Relaxed crystal structures

Mg2NiIrO6 (P21/c), relaxed in r2SCAN:
{"group": "P2_1/c", "cell": {"a": 4.987, "b": 5.23, "c": 8.95, "beta": 123.22}, "sites": [["Mg", "4e", 0.2221, 0.0659, 0.7416], ["Ni", "2a", 0, 0, 0], ["Ir", "2d", 0.5, 0, 0.5], ["O", "4e", 0.1205, 0.1876, 0.4357], ["O", "4e", 0.234, 0.6942, 0.4175], ["O", "4e", 0.3982, 0.0707, 0.2587]]}

Mg2RhIrO6 (R3), relaxed in r2SCAN:
{"group": "R3", "cell": {"a": 5.107, "c": 13.732}, "sites": [["Mg", "3a", 0, 0, 0.29], ["Mg", "3a", 0, 0, 0.7913], ["Rh", "3a", 0, 0, -0.008], ["Ir", "3a", 0, 0, 0.4916], ["O", "9b", 0.0361, 0.3571, 0.0672], ["O", "9b", 0.6536, 0.9686, 0.5657]]}

Mg2RuIrO6 (R3), relaxed in r2SCAN:
{"group": "R3", "cell": {"a": 5.116, "c": 13.711}, "sites": [["Mg", "3a", 0, 0, 0.29], ["Mg", "3a", 0, 0, 0.7914], ["Ru", "3a", 0, 0, -0.0067], ["Ir", "3a", 0, 0, 0.492], ["O", "9b", 0.0326, 0.3456, 0.0668], ["O", "9b", 0.6455, 0.9635, 0.5684]]}

Mg2FeIrO6 (R3), relaxed in r2SCAN:
{"group": "R3", "cell": {"a": 5.095, "c": 13.659}, "sites": [["Mg", "3a", 0, 0, 0.29], ["Mg", "3a", 0, 0, 0.7953], ["Fe", "3a", 0, 0, 0.0043], ["Ir", "3a", 0, 0, 0.4949], ["O", "9b", 0.0393, 0.355, 0.0681], ["O", "9b", 0.6515, 0.9607, 0.5666]]}

Mg2MnIrO6 (R3), relaxed in r2SCAN:
{"group": "R3", "cell": {"a": 5.048, "c": 13.517}, "sites": [["Mg", "3a", 0, 0, 0.29], ["Mg", "3a", 0, 0, 0.7917], ["Mn", "3a", 0, 0, -0.0034], ["Ir", "3a", 0, 0, 0.4948], ["O", "9b", 0.0389, 0.3441, 0.0668], ["O", "9b", 0.6433, 0.9548, 0.5704]]}

Mg2CoRhO6 (R3), relaxed in r2SCAN:
{"group": "R3", "cell": {"a": 5.013, "c": 13.263}, "sites": [["Mg", "3a", 0, 0, 0.29], ["Mg", "3a", 0, 0, 0.7895], ["Co", "3a", 0, 0, -0.0061], ["Rh", "3a", 0, 0, 0.4941], ["O", "9b", 0.0374, 0.3379, 0.0667], ["O", "9b", 0.6425, 0.9523, 0.5709]]}

Mg2OsTcO6 (R3), relaxed in r2SCAN:
{"group": "R3", "cell": {"a": 5.129, "c": 13.875}, "sites": [["Mg", "3a", 0, 0, 0.29], ["Mg", "3a", 0, 0, 0.792], ["Tc", "3a", 0, 0, -0.0052], ["Os", "3a", 0, 0, 0.4933], ["O", "9b", 0.0376, 0.3531, 0.0686], ["O", "9b", 0.6517, 0.9644, 0.5686]]}

Mg2IrTcO6 (R3), relaxed in r2SCAN:
{"group": "R3", "cell": {"a": 5.126, "c": 13.814}, "sites": [["Mg", "3a", 0, 0, 0.29], ["Mg", "3a", 0, 0, 0.7919], ["Tc", "3a", 0, 0, -0.0057], ["Ir", "3a", 0, 0, 0.4925], ["O", "9b", 0.0345, 0.3483, 0.0679], ["O", "9b", 0.648, 0.9634, 0.5692]]}

Mg2IrTcO6 (Pc), relaxed in r2SCAN:
{"group": "Pc", "cell": {"a": 5.474, "b": 5.121, "c": 7.51, "beta": 95.2}, "sites": [["Mg", "2a", 0.405, -0.0023, 0.2975], ["Mg", "2a", 0.9018, 0.5031, 0.7937], ["Tc", "2a", -0.0018, 0.0015, -0.0001], ["Ir", "2a", 0.4998, 0.4987, 0.497], ["O", "2a", 0.6937, 0.1945, 0.9153], ["O", "2a", 0.188, 0.6908, 0.4173], ["O", "2a", 0.8317, 0.6705, 0.0551], ["O", "2a", 0.3289, 0.1658, 0.5569], ["O", "2a", 0.0248, 0.1356, 0.2488], ["O", "2a", 0.5269, 0.6448, 0.7485]]}

Mg2IrTcO6 (P21/c), relaxed in r2SCAN:
{"group": "P2_1/c", "cell": {"a": 5.134, "b": 5.287, "c": 9.106, "beta": 124.39}, "sites": [["Mg", "4e", 0.2535, 0.0499, 0.7538], ["Tc", "2a", 0, 0, 0], ["Ir", "2d", 0.5, 0, 0.5], ["O", "4e", 0.1009, 0.1829, 0.4276], ["O", "4e", 0.2595, 0.6762, 0.4358], ["O", "4e", 0.3814, 0.0829, 0.2485]]}

Mg2IrTcO6 (P1), relaxed in r2SCAN:
{"group": "P1", "cell": {"a": 4.936, "b": 4.979, "c": 5.496, "alpha": 65.53, "beta": 65.02, "gamma": 63.41}, "sites": [["Mg", "1a", 0, 0, 0], ["Mg", "1a", 0.2869, 0.2932, 0.1349], ["Ir", "1a", 0.7913, 0.796, 0.5878], ["Tc", "1a", 0.5002, 0.5026, 0.5446], ["O", "1a", 0.0866, 0.7042, 0.8016], ["O", "1a", 0.2105, 0.5842, 0.3336], ["O", "1a", 0.3965, 0.1051, 0.794], ["O", "1a", 0.5889, 0.8938, 0.2952], ["O", "1a", 0.6939, 0.3973, 0.8371], ["O", "1a", 0.8811, 0.1992, 0.3405]]}

Mg2IrTcO6 (P-1), relaxed in r2SCAN:
{"group": "P-1", "cell": {"a": 4.95, "b": 4.992, "c": 10.983, "alpha": 65.47, "beta": 64.69, "gamma": 63.48}, "sites": [["Mg", "2i", 0.3534, 0.3516, 0.2164], ["Mg", "2i", 0.3569, 0.3575, 0.7147], ["Tc", "2i", 0.1434, 0.1464, 0.0128], ["Ir", "2i", 0.148, 0.148, 0.5101], ["O", "2i", 0.4441, 0.0487, 0.1192], ["O", "2i", 0.4339, 0.0701, 0.6138], ["O", "2i", 0.7618, 0.4428, 0.1148], ["O", "2i", 0.7557, 0.46, 0.6122], ["O", "2i", 0.052, 0.7519, 0.1343], ["O", "2i", 0.0532, 0.7505, 0.6359]]}

Mg2IrTcO6 (R3), relaxed in r2SCAN:
{"group": "R3", "cell": {"a": 5.15, "c": 13.624}, "sites": [["Mg", "3a", 0, 0, 0.645], ["Mg", "3a", 0, 0, 0.8491], ["Tc", "3a", 0, 0, 0.1517], ["Ir", "3a", 0, 0, 0.3379], ["O", "9b", 0.3072, -0.003, 0.245], ["O", "9b", 0.676, -0.0063, 0.7466]]}
